Relaxed structures from a DFT study of the etch step (*O)2SiF2 + COF2(g) → (*O)SiF3 + *OCOF (COF2 breaking the Si-O back bond) on amorphous SiO2 with 4.1 F per nm²

They can include metastable forms, forms that only their symmetry keeps from distorting, and reference structures, such as a clean host or a free molecule. Many lattices were held, and may come from another functional. Learned potentials proposed many of the starting structures, and made any amorphous part.

A slab (1 C, 8 F, 6 H, 55 O and 29 Si atoms), relaxed in r2SCAN+rVV10 with the first 34 atoms held:
99
Lattice="12.0481 0 0 -0.1842 12.0409 0 0 0 25" pbc="T T F"
H 6.495 8.504 6
H 1.397 2.37 6.221
H 5.891 4.253 6.189
H 11.44 11.547 6.235
O 0.269 11.591 6.618
O 0.771 2.226 6.933
O 8.161 3.645 7.092
H 10.633 4.226 7.212
Si 6.606 3.958 7.436
Si 6.571 8.685 7.449
Si 0.771 0.764 7.654
O 7.192 10.182 7.744
H 2.94 4.14 7.884
Si 9.444 3.98 8.027
O 5.941 2.668 8.148
O 7.549 7.546 8.092
O 5.076 8.57 8.086
O 2.237 0.405 8.21
O 6.488 5.182 8.481
O 9.145 0.083 8.704
O 11.695 0.874 8.784
O 9.067 5.368 8.81
O 3.884 10.753 8.875
O 9.703 2.679 8.951
Si 7.654 6.183 8.968
Si 7.948 10.878 9.001
Si 3.326 0.06 9.347
Si 10.2 1.178 9.301
Si 4.285 9.267 9.312
O 8.806 9.659 9.647
O 2.968 8.441 9.835
O 6.863 11.426 10.101
O 5.329 9.28 10.562
O 2.308 11.819 10.685
Si 3.011 4.296 9.33
O 3.006 5.892 9.466
O 4.471 1.163 9.659
Si 5.359 2.516 9.662
O 4.382 3.749 9.989
O 1.803 3.588 10.148
O 7.308 6.454 10.52
Si 2.845 7.023 10.577
O 6.535 2.62 10.786
O 10.345 1.099 10.903
Si 9.181 9.479 11.223
O 1.398 6.796 11.281
O 10.661 10.021 11.493
O 11.735 3.281 11.555
O 4.124 7.034 11.588
Si 1.305 3.315 11.67
O 9.007 7.962 11.738
Si 7.103 11.497 11.708
O 9.045 3.187 11.753
Si 10.457 2.368 11.915
Si 4.969 8.396 11.921
Si 7.614 2.444 11.979
Si 7.664 7.081 11.958
Si 1.999 0.29 12.133
O 7.962 0.869 12.058
O 8.139 10.344 12.101
O 1.965 1.924 12.215
O 0.312 11.82 12.342
O 6.404 7.95 12.522
O 1.711 4.581 12.633
Si 1.173 6.119 12.745
O 5.838 11.374 12.72
Si 11.407 10.612 12.798
O 3.998 9.263 12.876
O 7.985 5.925 13.033
O 11.703 6.106 13.344
O 0.231 9.362 13.337
O 2.738 11.614 13.259
O 10.711 1.839 13.409
O 7.101 2.81 13.477
O 1.921 7.188 13.727
O 10.35 11.264 13.853
Si 3.349 10.279 13.961
Si 1.127 8.481 14.361
Si 5.88 11.399 14.36
Si 10.268 0.707 14.464
Si 8.532 5.677 14.518
F 9.173 4.235 14.588
Si 7.382 1.922 14.821
F 7.107 10.518 14.824
O 6.188 0.843 14.939
O 8.741 1.047 14.86
Si 11.296 6.492 14.888
O 9.699 6.71 14.937
O 2.268 9.495 14.885
O 4.537 10.753 14.939
O 0.061 7.807 15.389
F 7.355 5.774 15.541
F 11.159 0.856 15.748
F 11.687 5.291 15.825
F 7.301 2.873 16.061
O 9.565 9.991 16.474
F 7.886 8.566 16.766
C 8.504 9.72 16.897
F 7.726 10.515 17.604

A slab (1 C, 8 F, 6 H, 55 O and 29 Si atoms), relaxed in r2SCAN+rVV10 with the first 34 atoms held:
99
Lattice="12.0481 0 0 -0.1842 12.0409 0 0 0 25" pbc="T T F"
H 6.495 8.504 6
H 1.397 2.37 6.221
H 5.891 4.253 6.189
H 11.44 11.547 6.235
O 0.269 11.591 6.618
O 0.771 2.226 6.933
O 8.161 3.645 7.092
H 10.633 4.226 7.212
Si 6.606 3.958 7.436
Si 6.571 8.685 7.449
Si 0.771 0.764 7.654
O 7.192 10.182 7.744
H 2.94 4.14 7.884
Si 9.444 3.98 8.027
O 5.941 2.668 8.148
O 7.549 7.546 8.092
O 5.076 8.57 8.086
O 2.237 0.405 8.21
O 6.488 5.182 8.481
O 9.145 0.083 8.704
O 11.695 0.874 8.784
O 9.067 5.368 8.81
O 3.884 10.753 8.875
O 9.703 2.679 8.951
Si 7.654 6.183 8.968
Si 7.948 10.878 9.001
Si 3.326 0.06 9.347
Si 10.2 1.178 9.301
Si 4.285 9.267 9.312
O 8.806 9.659 9.647
O 2.968 8.441 9.835
O 6.863 11.426 10.101
O 5.329 9.28 10.562
O 2.308 11.819 10.685
Si 3.01 4.298 9.331
O 2.979 5.892 9.479
O 4.467 1.169 9.659
Si 5.358 2.519 9.666
O 4.386 3.759 9.985
O 1.811 3.579 10.153
O 7.258 6.442 10.509
Si 2.823 7.028 10.585
O 6.515 2.616 10.817
O 10.339 1.094 10.906
Si 9.191 9.453 11.225
O 1.369 6.804 11.29
O 11.718 3.292 11.52
O 10.676 9.958 11.55
O 4.106 7.037 11.593
O 9.031 3.189 11.725
Si 1.285 3.314 11.665
O 8.981 7.919 11.668
Si 7.114 11.478 11.706
Si 10.444 2.381 11.896
Si 7.624 7.088 11.934
Si 4.946 8.407 11.915
Si 7.612 2.44 11.996
Si 1.996 0.28 12.138
O 7.938 0.861 12.088
O 8.168 10.344 12.092
O 1.922 1.916 12.22
O 0.331 11.757 12.352
O 6.383 7.976 12.517
O 1.662 4.586 12.638
O 5.852 11.295 12.706
Si 1.158 6.135 12.761
O 3.961 9.275 12.849
Si 11.405 10.58 12.853
O 7.866 5.933 13.039
O 2.76 11.64 13.27
O 10.691 1.896 13.407
O 7.184 2.832 13.52
O 11.71 6.147 13.454
O 0.211 9.342 13.46
O 1.962 7.197 13.705
O 10.387 11.321 13.886
Si 3.374 10.3 13.957
Si 5.924 11.342 14.345
Si 1.203 8.476 14.403
O 9.417 8.825 14.363
Si 10.287 0.76 14.476
F 5.857 5.026 14.489
Si 7.287 5.662 14.509
Si 7.376 1.889 14.846
F 7.158 10.512 14.847
O 6.189 0.811 14.854
O 8.767 1.071 14.913
O 2.319 9.513 14.905
O 4.577 10.716 14.934
Si 11.435 6.473 15.032
F 8.32 4.756 15.253
F 7.128 7.003 15.317
C 9.46 8.147 15.333
O 9.894 6.885 15.409
O 0.273 7.744 15.524
F 11.193 0.94 15.748
F 11.723 5.18 15.861
F 7.186 2.737 16.146
F 9.054 8.548 16.523

A slab (1 C, 8 F, 6 H, 55 O and 29 Si atoms), relaxed in r2SCAN+rVV10 with the first 34 atoms held:
99
Lattice="12.0481 0 0 -0.1842 12.0409 0 0 0 25" pbc="T T F"
H 6.495 8.504 6
H 1.397 2.37 6.221
H 5.891 4.253 6.189
H 11.44 11.547 6.235
O 0.269 11.591 6.618
O 0.771 2.226 6.933
O 8.161 3.645 7.092
H 10.633 4.226 7.212
Si 6.606 3.958 7.436
Si 6.571 8.685 7.449
Si 0.771 0.764 7.654
O 7.192 10.182 7.744
H 2.94 4.14 7.884
Si 9.444 3.98 8.027
O 5.941 2.668 8.148
O 7.549 7.546 8.092
O 5.076 8.57 8.086
O 2.237 0.405 8.21
O 6.488 5.182 8.481
O 9.145 0.083 8.704
O 11.695 0.874 8.784
O 9.067 5.368 8.81
O 3.884 10.753 8.875
O 9.703 2.679 8.951
Si 7.654 6.183 8.968
Si 7.948 10.878 9.001
Si 3.326 0.06 9.347
Si 10.2 1.178 9.301
Si 4.285 9.267 9.312
O 8.806 9.659 9.647
O 2.968 8.441 9.835
O 6.863 11.426 10.101
O 5.329 9.28 10.562
O 2.308 11.819 10.685
Si 3.016 4.302 9.326
O 3.012 5.898 9.463
O 4.473 1.16 9.663
Si 5.361 2.515 9.663
O 4.387 3.749 9.962
O 1.808 3.608 10.161
O 7.308 6.458 10.519
Si 2.848 7.023 10.577
O 6.541 2.615 10.785
O 10.345 1.097 10.903
Si 9.181 9.479 11.222
O 1.401 6.79 11.282
O 10.663 10.021 11.49
O 11.737 3.28 11.555
O 4.119 7.042 11.594
Si 1.307 3.319 11.675
O 9.007 7.964 11.742
Si 7.102 11.496 11.71
O 9.046 3.185 11.755
Si 10.457 2.368 11.912
Si 4.969 8.399 11.923
Si 7.612 2.444 11.984
Si 7.662 7.081 11.957
Si 2.002 0.295 12.133
O 7.958 0.868 12.067
O 8.146 10.348 12.101
O 1.967 1.928 12.222
O 0.311 11.829 12.338
O 6.403 7.948 12.525
O 1.692 4.581 12.661
Si 1.161 6.125 12.745
O 5.846 11.356 12.73
O 4.712 4.196 12.766
Si 11.417 10.613 12.788
O 3.998 9.265 12.88
O 7.989 5.92 13.027
O 11.687 6.125 13.338
O 0.252 9.365 13.314
O 2.735 11.616 13.262
O 10.719 1.833 13.404
O 7.132 2.807 13.497
O 1.913 7.182 13.737
C 4.523 4.397 13.908
O 10.371 11.249 13.87
Si 3.354 10.284 13.964
Si 1.131 8.489 14.356
Si 5.899 11.377 14.373
Si 10.284 0.703 14.461
F 4.476 5.575 14.488
Si 8.542 5.662 14.507
F 9.208 4.232 14.574
Si 7.401 1.903 14.831
F 4.32 3.482 14.83
F 7.118 10.501 14.847
O 6.206 0.828 14.941
O 8.764 1.036 14.876
Si 11.289 6.509 14.884
O 9.69 6.709 14.947
O 2.27 9.498 14.887
O 4.54 10.752 14.944
O 0.041 7.838 15.376
F 7.351 5.721 15.519
F 11.179 0.847 15.744
F 11.708 5.318 15.822
F 7.315 2.858 16.07

A slab (1 C, 8 F, 6 H, 55 O and 29 Si atoms), relaxed in r2SCAN+rVV10 with the first 34 atoms held:
99
Lattice="12.0481 0 0 -0.1842 12.0409 0 0 0 25" pbc="T T F"
H 6.495 8.504 6
H 1.397 2.37 6.221
H 5.891 4.253 6.189
H 11.44 11.547 6.235
O 0.269 11.591 6.618
O 0.771 2.226 6.933
O 8.161 3.645 7.092
H 10.633 4.226 7.212
Si 6.606 3.958 7.436
Si 6.571 8.685 7.449
Si 0.771 0.764 7.654
O 7.192 10.182 7.744
H 2.94 4.14 7.884
Si 9.444 3.98 8.027
O 5.941 2.668 8.148
O 7.549 7.546 8.092
O 5.076 8.57 8.086
O 2.237 0.405 8.21
O 6.488 5.182 8.481
O 9.145 0.083 8.704
O 11.695 0.874 8.784
O 9.067 5.368 8.81
O 3.884 10.753 8.875
O 9.703 2.679 8.951
Si 7.654 6.183 8.968
Si 7.948 10.878 9.001
Si 3.326 0.06 9.347
Si 10.2 1.178 9.301
Si 4.285 9.267 9.312
O 8.806 9.659 9.647
O 2.968 8.441 9.835
O 6.863 11.426 10.101
O 5.329 9.28 10.562
O 2.308 11.819 10.685
Si 3.013 4.297 9.329
O 3.009 5.892 9.466
O 4.472 1.163 9.659
Si 5.359 2.516 9.662
O 4.383 3.749 9.99
O 1.804 3.589 10.147
O 7.306 6.455 10.52
Si 2.846 7.023 10.577
O 6.536 2.619 10.786
O 10.346 1.1 10.903
Si 9.181 9.479 11.223
O 1.4 6.795 11.281
O 10.662 10.017 11.493
O 11.736 3.283 11.553
O 4.125 7.035 11.588
Si 1.306 3.316 11.669
O 9.007 7.962 11.737
Si 7.104 11.497 11.708
O 9.045 3.187 11.755
Si 10.457 2.37 11.915
Si 4.969 8.397 11.921
Si 7.614 2.443 11.98
Si 7.663 7.081 11.957
Si 1.998 0.29 12.133
O 7.963 0.868 12.058
O 8.139 10.343 12.101
O 1.963 1.923 12.215
O 0.311 11.819 12.34
O 6.404 7.951 12.523
O 1.714 4.58 12.633
Si 1.176 6.119 12.745
O 5.84 11.371 12.722
Si 11.407 10.611 12.797
O 3.999 9.263 12.877
O 7.984 5.923 13.03
O 11.706 6.103 13.347
O 0.231 9.362 13.339
O 2.736 11.613 13.259
O 10.712 1.844 13.409
O 7.1 2.807 13.478
O 1.923 7.189 13.726
O 10.348 11.267 13.848
Si 3.348 10.279 13.961
Si 1.128 8.481 14.362
Si 5.881 11.395 14.363
Si 10.268 0.709 14.462
Si 8.531 5.679 14.516
F 9.167 4.235 14.592
Si 7.382 1.921 14.822
F 7.106 10.512 14.827
O 6.19 0.839 14.942
O 8.742 1.048 14.863
Si 11.296 6.492 14.889
O 9.699 6.711 14.932
O 2.268 9.495 14.886
O 4.536 10.752 14.94
O 0.064 7.803 15.39
F 7.353 5.784 15.538
F 11.157 0.853 15.748
F 11.679 5.29 15.829
F 7.299 2.873 16.062
O 9.663 9.837 16.358
F 7.908 8.537 16.764
C 8.603 9.652 16.83
F 7.908 10.518 17.538

A slab (1 C, 8 F, 6 H, 55 O and 29 Si atoms), relaxed in r2SCAN+rVV10 with the first 34 atoms held:
99
Lattice="12.0481 0 0 -0.1842 12.0409 0 0 0 25" pbc="T T F"
H 6.495 8.504 6
H 1.397 2.37 6.221
H 5.891 4.253 6.189
H 11.44 11.547 6.235
O 0.269 11.591 6.618
O 0.771 2.226 6.933
O 8.161 3.645 7.092
H 10.633 4.226 7.212
Si 6.606 3.958 7.436
Si 6.571 8.685 7.449
Si 0.771 0.764 7.654
O 7.192 10.182 7.744
H 2.94 4.14 7.884
Si 9.444 3.98 8.027
O 5.941 2.668 8.148
O 7.549 7.546 8.092
O 5.076 8.57 8.086
O 2.237 0.405 8.21
O 6.488 5.182 8.481
O 9.145 0.083 8.704
O 11.695 0.874 8.784
O 9.067 5.368 8.81
O 3.884 10.753 8.875
O 9.703 2.679 8.951
Si 7.654 6.183 8.968
Si 7.948 10.878 9.001
Si 3.326 0.06 9.347
Si 10.2 1.178 9.301
Si 4.285 9.267 9.312
O 8.806 9.659 9.647
O 2.968 8.441 9.835
O 6.863 11.426 10.101
O 5.329 9.28 10.562
O 2.308 11.819 10.685
Si 3.014 4.296 9.326
O 3.018 5.892 9.46
O 4.471 1.162 9.657
Si 5.356 2.515 9.658
O 4.381 3.747 9.991
O 1.802 3.588 10.136
O 7.323 6.445 10.528
Si 2.849 7.021 10.57
O 6.538 2.617 10.771
O 10.345 1.106 10.904
Si 9.171 9.487 11.227
O 1.395 6.791 11.26
O 11.735 3.291 11.539
O 10.642 10.046 11.507
O 4.122 7.034 11.588
O 9.037 3.195 11.738
Si 1.305 3.315 11.657
O 9.015 7.968 11.738
Si 7.092 11.502 11.711
Si 10.453 2.384 11.906
Si 4.976 8.391 11.923
Si 7.609 2.447 11.968
Si 7.683 7.073 11.966
Si 1.99 0.291 12.128
O 7.959 0.872 12.057
O 8.117 10.339 12.106
O 1.962 1.925 12.207
O 0.302 11.83 12.333
O 6.409 7.93 12.522
O 1.724 4.58 12.617
Si 1.172 6.113 12.722
O 5.824 11.389 12.721
Si 11.387 10.642 12.81
O 4.012 9.256 12.889
O 8.046 5.934 13.048
O 11.702 6.074 13.325
O 2.718 11.599 13.25
O 10.704 1.88 13.406
O 0.186 9.382 13.37
O 7.069 2.826 13.451
O 1.896 7.197 13.705
O 10.346 11.322 13.86
Si 3.333 10.271 13.959
Si 1.099 8.478 14.358
Si 5.838 11.436 14.363
Si 10.248 0.762 14.47
F 9.155 4.115 14.527
Si 8.559 5.578 14.522
F 9.122 9.03 14.742
O 8.711 1.083 14.844
Si 7.348 1.952 14.806
O 6.142 0.886 14.924
Si 11.361 6.397 14.897
O 2.25 9.481 14.878
F 7.06 10.575 14.867
O 4.501 10.778 14.941
O 9.765 6.506 15.05
O 0.041 7.772 15.38
F 7.365 5.677 15.523
F 11.125 0.933 15.759
F 11.894 5.212 15.783
F 7.26 2.905 16.042
C 8.985 9.362 16.013
F 8.103 8.545 16.543
O 9.558 10.223 16.567

A slab (1 C, 8 F, 6 H, 55 O and 29 Si atoms), relaxed in r2SCAN+rVV10 with the first 34 atoms held:
99
Lattice="12.0481 0 0 -0.1842 12.0409 0 0 0 25" pbc="T T F"
H 6.495 8.504 6
H 1.397 2.37 6.221
H 5.891 4.253 6.189
H 11.44 11.547 6.235
O 0.269 11.591 6.618
O 0.771 2.226 6.933
O 8.161 3.645 7.092
H 10.633 4.226 7.212
Si 6.606 3.958 7.436
Si 6.571 8.685 7.449
Si 0.771 0.764 7.654
O 7.192 10.182 7.744
H 2.94 4.14 7.884
Si 9.444 3.98 8.027
O 5.941 2.668 8.148
O 7.549 7.546 8.092
O 5.076 8.57 8.086
O 2.237 0.405 8.21
O 6.488 5.182 8.481
O 9.145 0.083 8.704
O 11.695 0.874 8.784
O 9.067 5.368 8.81
O 3.884 10.753 8.875
O 9.703 2.679 8.951
Si 7.654 6.183 8.968
Si 7.948 10.878 9.001
Si 3.326 0.06 9.347
Si 10.2 1.178 9.301
Si 4.285 9.267 9.312
O 8.806 9.659 9.647
O 2.968 8.441 9.835
O 6.863 11.426 10.101
O 5.329 9.28 10.562
O 2.308 11.819 10.685
Si 3.012 4.296 9.329
O 3.004 5.892 9.469
O 4.471 1.164 9.659
Si 5.359 2.517 9.661
O 4.383 3.75 9.99
O 1.805 3.585 10.146
O 7.306 6.458 10.518
Si 2.846 7.024 10.579
O 6.539 2.623 10.782
O 10.346 1.099 10.903
Si 9.182 9.481 11.223
O 1.4 6.799 11.287
O 10.662 10.023 11.495
O 11.737 3.282 11.552
O 4.126 7.035 11.588
Si 1.308 3.314 11.668
O 9.008 7.964 11.738
Si 7.102 11.497 11.709
O 9.048 3.186 11.754
Si 10.46 2.369 11.913
Si 4.97 8.398 11.922
Si 7.615 2.446 11.977
Si 7.664 7.083 11.955
Si 2.001 0.29 12.134
O 7.96 0.87 12.056
O 8.143 10.347 12.102
O 1.965 1.923 12.215
O 0.313 11.822 12.344
O 6.406 7.952 12.523
O 1.715 4.579 12.632
Si 1.176 6.116 12.749
O 5.843 11.366 12.726
Si 11.411 10.613 12.799
O 3.998 9.262 12.877
O 7.987 5.921 13.023
O 0.236 9.361 13.334
O 2.739 11.612 13.259
O 10.721 1.837 13.405
O 11.707 6.098 13.352
O 7.1 2.817 13.472
O 1.923 7.184 13.734
O 10.358 11.259 13.867
Si 3.354 10.28 13.963
Si 1.132 8.481 14.36
Si 5.892 11.392 14.37
Si 10.265 0.711 14.459
Si 8.536 5.674 14.506
F 9.192 4.241 14.579
O 8.74 1.056 14.848
Si 7.376 1.926 14.815
F 7.121 10.53 14.845
O 6.184 0.847 14.933
Si 11.297 6.492 14.892
O 9.695 6.724 14.922
O 2.27 9.496 14.885
O 4.541 10.75 14.941
O 0.054 7.815 15.383
F 7.362 5.77 15.532
F 11.141 0.85 15.755
F 11.67 5.293 15.835
F 7.304 2.88 16.053
F 9.59 9.574 16.247
F 7.897 8.433 16.846
C 9.193 8.583 17.022
O 9.874 7.95 17.739

A slab (1 C, 8 F, 6 H, 55 O and 29 Si atoms), relaxed in r2SCAN+rVV10 with the first 34 atoms held:
99
Lattice="12.0481 0 0 -0.1842 12.0409 0 0 0 25" pbc="T T F"
H 6.495 8.504 6
H 1.397 2.37 6.221
H 5.891 4.253 6.189
H 11.44 11.547 6.235
O 0.269 11.591 6.618
O 0.771 2.226 6.933
O 8.161 3.645 7.092
H 10.633 4.226 7.212
Si 6.606 3.958 7.436
Si 6.571 8.685 7.449
Si 0.771 0.764 7.654
O 7.192 10.182 7.744
H 2.94 4.14 7.884
Si 9.444 3.98 8.027
O 5.941 2.668 8.148
O 7.549 7.546 8.092
O 5.076 8.57 8.086
O 2.237 0.405 8.21
O 6.488 5.182 8.481
O 9.145 0.083 8.704
O 11.695 0.874 8.784
O 9.067 5.368 8.81
O 3.884 10.753 8.875
O 9.703 2.679 8.951
Si 7.654 6.183 8.968
Si 7.948 10.878 9.001
Si 3.326 0.06 9.347
Si 10.2 1.178 9.301
Si 4.285 9.267 9.312
O 8.806 9.659 9.647
O 2.968 8.441 9.835
O 6.863 11.426 10.101
O 5.329 9.28 10.562
O 2.308 11.819 10.685
Si 3.016 4.302 9.331
O 3.014 5.897 9.466
O 4.472 1.164 9.659
Si 5.361 2.516 9.665
O 4.387 3.751 9.987
O 1.811 3.603 10.162
O 7.29 6.452 10.516
Si 2.841 7.025 10.58
O 6.53 2.62 10.802
O 10.342 1.081 10.902
Si 9.187 9.466 11.224
O 1.387 6.792 11.27
O 11.724 3.273 11.527
O 10.678 9.964 11.524
O 4.118 7.043 11.591
O 9.052 3.186 11.726
Si 1.29 3.322 11.673
O 8.99 7.944 11.732
Si 7.109 11.494 11.707
Si 10.455 2.36 11.902
Si 7.623 7.109 11.941
Si 4.952 8.408 11.923
Si 7.626 2.447 11.982
Si 1.996 0.287 12.136
O 7.957 0.87 12.071
O 8.159 10.35 12.096
O 1.935 1.921 12.216
O 0.324 11.774 12.355
O 6.401 8 12.514
O 1.643 4.59 12.653
Si 1.148 6.145 12.748
O 5.841 11.362 12.709
Si 11.415 10.576 12.828
O 3.985 9.285 12.866
O 7.94 5.943 13.06
O 2.749 11.635 13.267
O 10.703 1.84 13.401
O 11.675 6.201 13.358
O 0.209 9.335 13.433
O 7.193 2.849 13.498
O 1.955 7.2 13.695
O 10.348 11.252 13.861
O 5.918 5.549 14.016
C 7.1 5.577 14.026
Si 3.37 10.303 13.965
Si 1.19 8.467 14.4
Si 5.9 11.419 14.351
Si 10.272 0.702 14.459
Si 7.402 1.928 14.834
F 7.15 10.592 14.823
O 6.18 0.882 14.889
O 8.755 1.044 14.875
Si 11.225 6.638 14.868
O 9.762 7.314 14.875
O 2.308 9.51 14.9
O 4.564 10.767 14.936
F 7.83 5.206 15.081
O 0.219 7.737 15.48
F 7.365 7.963 15.513
F 11.179 0.848 15.732
F 11.213 5.359 15.777
Si 8.853 8.019 15.996
F 7.34 2.841 16.098
F 9.294 9.505 16.2
F 8.98 7.281 17.369

A slab (1 C, 8 F, 6 H, 55 O and 29 Si atoms), relaxed in r2SCAN+rVV10 with the first 34 atoms held:
99
Lattice="12.0481 0 0 -0.1842 12.0409 0 0 0 25" pbc="T T F"
H 6.495 8.504 6
H 1.397 2.37 6.221
H 5.891 4.253 6.189
H 11.44 11.547 6.235
O 0.269 11.591 6.618
O 0.771 2.226 6.933
O 8.161 3.645 7.092
H 10.633 4.226 7.212
Si 6.606 3.958 7.436
Si 6.571 8.685 7.449
Si 0.771 0.764 7.654
O 7.192 10.182 7.744
H 2.94 4.14 7.884
Si 9.444 3.98 8.027
O 5.941 2.668 8.148
O 7.549 7.546 8.092
O 5.076 8.57 8.086
O 2.237 0.405 8.21
O 6.488 5.182 8.481
O 9.145 0.083 8.704
O 11.695 0.874 8.784
O 9.067 5.368 8.81
O 3.884 10.753 8.875
O 9.703 2.679 8.951
Si 7.654 6.183 8.968
Si 7.948 10.878 9.001
Si 3.326 0.06 9.347
Si 10.2 1.178 9.301
Si 4.285 9.267 9.312
O 8.806 9.659 9.647
O 2.968 8.441 9.835
O 6.863 11.426 10.101
O 5.329 9.28 10.562
O 2.308 11.819 10.685
Si 3.014 4.303 9.332
O 3.013 5.898 9.467
O 4.471 1.165 9.658
Si 5.36 2.517 9.664
O 4.384 3.751 9.988
O 1.808 3.607 10.164
O 7.283 6.456 10.511
Si 2.835 7.025 10.58
O 6.528 2.623 10.801
O 10.337 1.081 10.903
Si 9.184 9.47 11.225
O 1.38 6.795 11.268
O 11.718 3.271 11.523
O 10.673 9.97 11.53
O 4.114 7.041 11.593
O 9.048 3.185 11.729
Si 1.283 3.324 11.674
O 8.984 7.948 11.729
Si 7.104 11.497 11.707
Si 10.45 2.359 11.903
Si 7.627 7.1 11.938
Si 4.952 8.406 11.921
Si 7.619 2.45 11.985
Si 1.993 0.288 12.136
O 7.949 0.873 12.076
O 8.15 10.35 12.097
O 1.933 1.924 12.215
O 0.32 11.78 12.355
O 6.392 7.97 12.523
O 1.628 4.595 12.654
Si 1.132 6.152 12.747
O 5.831 11.361 12.701
Si 11.41 10.584 12.834
O 3.987 9.281 12.867
O 7.969 5.899 13.002
O 2.746 11.633 13.264
O 10.703 1.84 13.401
O 11.659 6.22 13.353
O 0.212 9.345 13.434
O 7.174 2.861 13.495
O 1.948 7.201 13.693
O 10.342 11.259 13.866
F 6.05 5.551 14.009
Si 3.37 10.302 13.964
C 7.382 5.548 14.139
Si 5.895 11.428 14.343
Si 1.187 8.471 14.402
Si 10.262 0.709 14.463
Si 7.387 1.941 14.834
O 9.759 7.405 14.836
F 7.156 10.618 14.813
O 6.164 0.894 14.87
O 8.744 1.062 14.87
Si 11.194 6.672 14.858
O 2.312 9.507 14.9
O 4.565 10.766 14.933
O 7.928 5.245 15.142
F 7.33 8.015 15.436
O 0.215 7.743 15.479
F 11.163 0.852 15.74
F 11.147 5.399 15.77
Si 8.804 8.03 15.969
F 7.302 2.832 16.109
F 9.23 9.509 16.262
F 8.89 7.235 17.311

A slab (1 C, 8 F, 6 H, 55 O and 29 Si atoms), relaxed in r2SCAN+rVV10 with the first 34 atoms held:
99
Lattice="12.0481 0 0 -0.1842 12.0409 0 0 0 25" pbc="T T F"
H 6.495 8.504 6
H 1.397 2.37 6.221
H 5.891 4.253 6.189
H 11.44 11.547 6.235
O 0.269 11.591 6.618
O 0.771 2.226 6.933
O 8.161 3.645 7.092
H 10.633 4.226 7.212
Si 6.606 3.958 7.436
Si 6.571 8.685 7.449
Si 0.771 0.764 7.654
O 7.192 10.182 7.744
H 2.94 4.14 7.884
Si 9.444 3.98 8.027
O 5.941 2.668 8.148
O 7.549 7.546 8.092
O 5.076 8.57 8.086
O 2.237 0.405 8.21
O 6.488 5.182 8.481
O 9.145 0.083 8.704
O 11.695 0.874 8.784
O 9.067 5.368 8.81
O 3.884 10.753 8.875
O 9.703 2.679 8.951
Si 7.654 6.183 8.968
Si 7.948 10.878 9.001
Si 3.326 0.06 9.347
Si 10.2 1.178 9.301
Si 4.285 9.267 9.312
O 8.806 9.659 9.647
O 2.968 8.441 9.835
O 6.863 11.426 10.101
O 5.329 9.28 10.562
O 2.308 11.819 10.685
Si 3.013 4.302 9.332
O 3.01 5.898 9.466
O 4.471 1.165 9.659
Si 5.359 2.518 9.665
O 4.385 3.753 9.987
O 1.809 3.605 10.164
O 7.282 6.457 10.511
Si 2.834 7.025 10.579
O 6.528 2.624 10.801
O 10.336 1.08 10.903
Si 9.184 9.47 11.225
O 1.38 6.795 11.268
O 11.718 3.271 11.522
O 10.673 9.969 11.53
O 4.114 7.04 11.592
O 9.048 3.185 11.73
Si 1.283 3.323 11.674
O 8.983 7.948 11.728
Si 7.104 11.496 11.707
Si 10.45 2.359 11.903
Si 7.626 7.1 11.938
Si 4.951 8.406 11.921
Si 7.619 2.45 11.986
Si 1.993 0.288 12.136
O 7.949 0.872 12.075
O 8.15 10.349 12.097
O 1.933 1.923 12.216
O 0.319 11.779 12.354
O 6.391 7.969 12.524
O 1.627 4.595 12.654
Si 1.131 6.152 12.747
O 5.832 11.36 12.702
Si 11.41 10.582 12.834
O 3.987 9.281 12.866
O 7.967 5.898 13.001
O 11.657 6.223 13.349
O 2.747 11.632 13.264
O 10.704 1.839 13.401
O 0.212 9.343 13.432
O 7.174 2.859 13.496
O 1.949 7.2 13.693
O 10.343 11.257 13.867
F 6.051 5.552 14.015
Si 3.37 10.301 13.964
C 7.384 5.549 14.14
Si 5.896 11.426 14.344
Si 1.187 8.47 14.401
Si 10.263 0.708 14.463
Si 7.388 1.939 14.835
O 9.758 7.422 14.826
F 7.156 10.615 14.813
O 6.165 0.891 14.873
O 8.745 1.06 14.868
Si 11.188 6.678 14.851
O 2.311 9.506 14.9
O 4.566 10.765 14.933
O 7.933 5.249 15.142
O 0.214 7.742 15.477
F 7.327 8.012 15.451
F 11.165 0.852 15.739
F 11.128 5.405 15.763
Si 8.805 8.03 15.971
F 7.306 2.832 16.109
F 9.222 9.508 16.278
F 8.909 7.219 17.302
